Relaxed crystal structures

Li9Mn10O20 (P-1), relaxed in r2SCAN+U:
{"group": "P-1", "cell": {"a": 8.277, "b": 10.206, "c": 5.726, "alpha": 81.68, "beta": 58.14, "gamma": 64.59}, "sites": [["Mn", "1a", 0, 0, 0], ["Mn", "1e", 0.5, 0.5, 0], ["Mn", "2i", 0.2945, 0.1007, 0.0069], ["Mn", "2i", 0.6116, 0.1977, -0.0132], ["Mn", "2i", 0.8977, 0.3035, 0.0016], ["Mn", "2i", 0.2002, 0.3983, 0.0021], ["Li", "1h", 0.5, 0.5, 0.5], ["Li", "2i", 0.2548, 0.1038, 0.5178], ["Li", "2i", 0.6206, 0.1946, 0.4923], ["Li", "2i", 0.8992, 0.295, 0.4996], ["Li", "2i", 0.2064, 0.3983, 0.4966], ["O", "2i", 0.7017, 0.0425, 0.1949], ["O", "2i", 0.9407, 0.1528, 0.2272], ["O", "2i", 0.2452, 0.2495, 0.2377], ["O", "2i", 0.548, 0.3492, 0.228], ["O", "2i", 0.8438, 0.454, 0.2346], ["O", "2i", 0.1517, 0.548, 0.2304], ["O", "2i", 0.4441, 0.6523, 0.235], ["O", "2i", 0.7517, 0.7519, 0.226], ["O", "2i", 0.047, 0.8492, 0.2245], ["O", "2i", 0.3656, 0.9487, 0.2194]]}

CaMn16O32 (Pm), relaxed in r2SCAN+U:
{"group": "Pm", "cell": {"a": 9.418, "b": 5.78, "c": 9.962, "beta": 91.09}, "sites": [["Ca", "1a", -0.0123, 0, 0.0201], ["Mn", "1a", 0.155, 0, 0.4112], ["Mn", "1a", 0.3263, 0, 0.9229], ["Mn", "1a", 0.6676, 0, 0.2164], ["Mn", "1a", 0.8361, 0, 0.7278], ["Mn", "1b", 0.1517, 0.5, 0.4099], ["Mn", "1b", 0.3209, 0.5, 0.9305], ["Mn", "1b", 0.67, 0.5, 0.2135], ["Mn", "1b", 0.8428, 0.5, 0.7375], ["Mn", "2c", 0.1664, 0.2492, 0.7216], ["Mn", "2c", 0.3419, 0.2501, 0.237], ["Mn", "2c", 0.6499, 0.2477, 0.9055], ["Mn", "2c", 0.8259, 0.249, 0.4218], ["O", "1a", 0.0366, 0, 0.7149], ["O", "1a", 0.2984, 0, 0.7335], ["O", "1a", 0.3077, 0, 0.1153], ["O", "1a", 0.3496, 0, 0.362], ["O", "1a", 0.6431, 0, 0.7787], ["O", "1a", 0.6855, 0, 0.0278], ["O", "1a", 0.6936, 0, 0.4051], ["O", "1a", 0.9553, 0, 0.4166], ["O", "1b", 0.0393, 0.5, 0.7205], ["O", "1b", 0.2958, 0.5, 0.74], ["O", "1b", 0.3127, 0.5, 0.1184], ["O", "1b", 0.3474, 0.5, 0.3624], ["O", "1b", 0.6473, 0.5, 0.7824], ["O", "1b", 0.6767, 0.5, 0.0256], ["O", "1b", 0.6944, 0.5, 0.4031], ["O", "1b", 0.9555, 0.5, 0.422], ["O", "2c", 0.1457, 0.2477, 0.2822], ["O", "2c", 0.1757, 0.2508, 0.53], ["O", "2c", 0.1783, 0.2286, 0.9122], ["O", "2c", 0.4567, 0.2368, 0.9253], ["O", "2c", 0.5394, 0.2504, 0.216], ["O", "2c", 0.8028, 0.2471, 0.2231], ["O", "2c", 0.8164, 0.2464, 0.6085], ["O", "2c", 0.8502, 0.2324, 0.8667]]}

CaMn16O32 (P1), relaxed in r2SCAN+U:
{"group": "P1", "cell": {"a": 9.457, "b": 5.78, "c": 9.95, "alpha": 89.8, "beta": 90.94, "gamma": 89.63}, "sites": [["Ca", "1a", 0.9907, -0.0028, 0.0156], ["Mn", "1a", 0.1529, -0.0007, 0.4093], ["Mn", "1a", 0.3269, -0.0004, 0.9221], ["Mn", "1a", 0.667, 0.0012, 0.2166], ["Mn", "1a", 0.836, 0.0003, 0.7276], ["Mn", "1a", 0.1507, 0.4987, 0.4082], ["Mn", "1a", 0.3239, 0.5005, 0.9288], ["Mn", "1a", 0.6693, 0.5009, 0.2143], ["Mn", "1a", 0.8436, 0.5009, 0.7375], ["Mn", "1a", 0.1659, 0.2444, 0.7207], ["Mn", "1a", 0.1681, 0.7455, 0.7193], ["Mn", "1a", 0.3422, 0.2501, 0.2375], ["Mn", "1a", 0.3423, 0.7495, 0.2376], ["Mn", "1a", 0.6499, 0.2514, 0.9054], ["Mn", "1a", 0.6509, 0.7558, 0.906], ["Mn", "1a", 0.8259, 0.2484, 0.4213], ["Mn", "1a", 0.8258, 0.7509, 0.4213], ["O", "1a", 0.0373, -0.0048, 0.7202], ["O", "1a", 0.2993, -0.0041, 0.7317], ["O", "1a", 0.3103, 0.0005, 0.1154], ["O", "1a", 0.3477, -0.0015, 0.3632], ["O", "1a", 0.6438, 0.0044, 0.7787], ["O", "1a", 0.6837, 0.0032, 0.0282], ["O", "1a", 0.6945, 0.0008, 0.4055], ["O", "1a", 0.9551, -0.0013, 0.4173], ["O", "1a", 0.0404, 0.4981, 0.7227], ["O", "1a", 0.2961, 0.4933, 0.7367], ["O", "1a", 0.3155, 0.5007, 0.119], ["O", "1a", 0.3466, 0.4983, 0.3635], ["O", "1a", 0.6485, 0.5036, 0.7824], ["O", "1a", 0.6758, 0.5016, 0.0262], ["O", "1a", 0.6954, 0.5009, 0.4043], ["O", "1a", 0.9547, 0.4992, 0.4199], ["O", "1a", 0.1455, 0.2479, 0.2809], ["O", "1a", 0.1456, 0.7524, 0.2809], ["O", "1a", 0.1717, 0.2491, 0.529], ["O", "1a", 0.1725, 0.7466, 0.5292], ["O", "1a", 0.1757, 0.2189, 0.9116], ["O", "1a", 0.1863, 0.7597, 0.9131], ["O", "1a", 0.4533, 0.2446, 0.9241], ["O", "1a", 0.4612, 0.7699, 0.9247], ["O", "1a", 0.5393, 0.252, 0.2179], ["O", "1a", 0.5394, 0.751, 0.2179], ["O", "1a", 0.8012, 0.2472, 0.2231], ["O", "1a", 0.8013, 0.7523, 0.2233], ["O", "1a", 0.8185, 0.2463, 0.6079], ["O", "1a", 0.8174, 0.7547, 0.6084], ["O", "1a", 0.8486, 0.2333, 0.8671], ["O", "1a", 0.8505, 0.7695, 0.8678]]}
